Relaxed structures: R-3 ScCl3(0001) on P63/mmc MoTe2(0001)

1 cell of ScCl3(0001) on 3 of MoTe2(0001), with [11-20] along [1-100]; the film is strained by −3.2% and −3.2% in the plane and +1.6% along its normal. The learned potential PET-MAD placed the film on the substrate, for up to three pairs of terminations. DFT then relaxed up to 6 Å on each side of the interface, with the rest of the substrate held and the rest of the film rigid, and the same atoms of each slab alone.

The interface (24 Cl, 12 Mo, 8 Sc and 24 Te atoms), relaxed in r2SCAN+rVV10:
68
Lattice="0 6.1415 0 -5.3187 -3.0708 0 0 0 64" pbc="T T F"
Te -3.551 -2.047 7.539
Te -1.778 1.024 7.539
Te -0.005 4.094 7.539
Mo -1.78 -1.023 9.329
Mo -3.553 2.048 9.329
Mo -0.007 2.048 9.329
Te -3.552 -2.047 11.123
Te -1.779 1.024 11.123
Te -0.006 4.094 11.123
Te -1.773 -1.024 14.601
Te -3.546 2.047 14.601
Te 0 2.047 14.601
Mo -3.546 -2.047 16.396
Mo -1.773 1.024 16.396
Mo 0 4.094 16.396
Te -1.773 -1.024 18.191
Te -3.546 2.047 18.191
Te 0 2.047 18.191
Te -3.546 -2.047 21.72
Te -1.773 1.024 21.72
Te 0 4.094 21.72
Mo -1.773 -1.024 23.516
Mo -3.546 2.047 23.516
Mo 0 2.047 23.516
Te -3.546 -2.047 25.311
Te -1.773 1.024 25.311
Te 0 4.094 25.311
Te -1.776 -1 28.788
Te -3.549 2.07 28.787
Te -0.003 2.07 28.788
Mo -3.549 -2.026 30.581
Mo -1.778 1.048 30.581
Mo -0.002 4.119 30.58
Te -1.776 -1 32.367
Te -3.55 2.071 32.375
Te -0.004 2.071 32.367
Cl -3.572 -1.913 35.741
Cl -1.733 1.04 35.739
Cl -0.093 4.113 35.741
Sc -1.8 -0.967 37.178
Sc -0.027 2.104 37.175
Cl -3.574 -0.018 38.614
Cl -0.091 0.095 38.614
Cl -1.735 3.164 38.614
Cl -1.879 1.054 41.662
Cl -3.507 4.115 41.662
Cl -0.024 4.247 41.663
Sc -1.804 -0.957 43.1
Sc -3.576 2.115 43.112
Cl -0.036 -0.016 44.551
Cl -3.499 0.105 44.551
Cl -1.873 3.185 44.551
Cl -3.652 -2.017 47.626
Cl -5.28 1.044 47.627
Cl -1.797 1.176 47.627
Sc -3.577 2.114 49.065
Sc -0.03 2.115 49.077
Cl -5.272 -2.966 50.516
Cl -3.646 0.114 50.516
Cl -1.809 3.055 50.515
Cl -3.573 -1.897 53.574
Cl -1.732 1.043 53.572
Cl -0.105 4.119 53.572
Sc -1.805 -0.957 55.014
Sc -0.033 2.113 55.014
Cl -3.578 -0.024 56.459
Cl -0.106 0.11 56.459
Cl -1.724 3.181 56.46

The strained slab of R-3 ScCl3(0001) alone (24 Cl and 8 Sc atoms), relaxed in r2SCAN+rVV10:
32
Lattice="0 6.1415 0 -5.3187 -3.0708 0 0 0 34.56" pbc="T T F"
Cl -3.581 -1.882 6.908
Cl -1.732 1.054 6.909
Cl -0.112 4.126 6.906
Sc -1.808 -0.947 8.353
Sc -0.034 2.123 8.351
Cl -3.582 -0.009 9.792
Cl -0.108 0.119 9.792
Cl -1.734 3.185 9.788
Cl -3.511 -2.021 12.856
Cl -1.882 1.059 12.856
Cl -0.027 4.252 12.857
Sc -1.808 -0.951 14.294
Sc -3.579 2.121 14.306
Cl -0.04 -0.011 15.745
Cl -3.503 0.111 15.745
Cl -1.877 3.19 15.746
Cl -3.655 -2.012 18.82
Cl -5.284 1.05 18.821
Cl -1.8 1.181 18.821
Sc -3.581 2.119 20.259
Sc -0.034 2.121 20.271
Cl -5.276 -2.96 21.71
Cl -3.649 0.12 21.71
Cl -1.813 3.06 21.709
Cl -3.577 -1.892 24.768
Cl -1.735 1.049 24.766
Cl -0.108 4.125 24.766
Sc -1.808 -0.952 26.207
Sc -0.036 2.118 26.208
Cl -3.581 -0.019 27.653
Cl -0.109 0.115 27.653
Cl -1.728 3.186 27.654
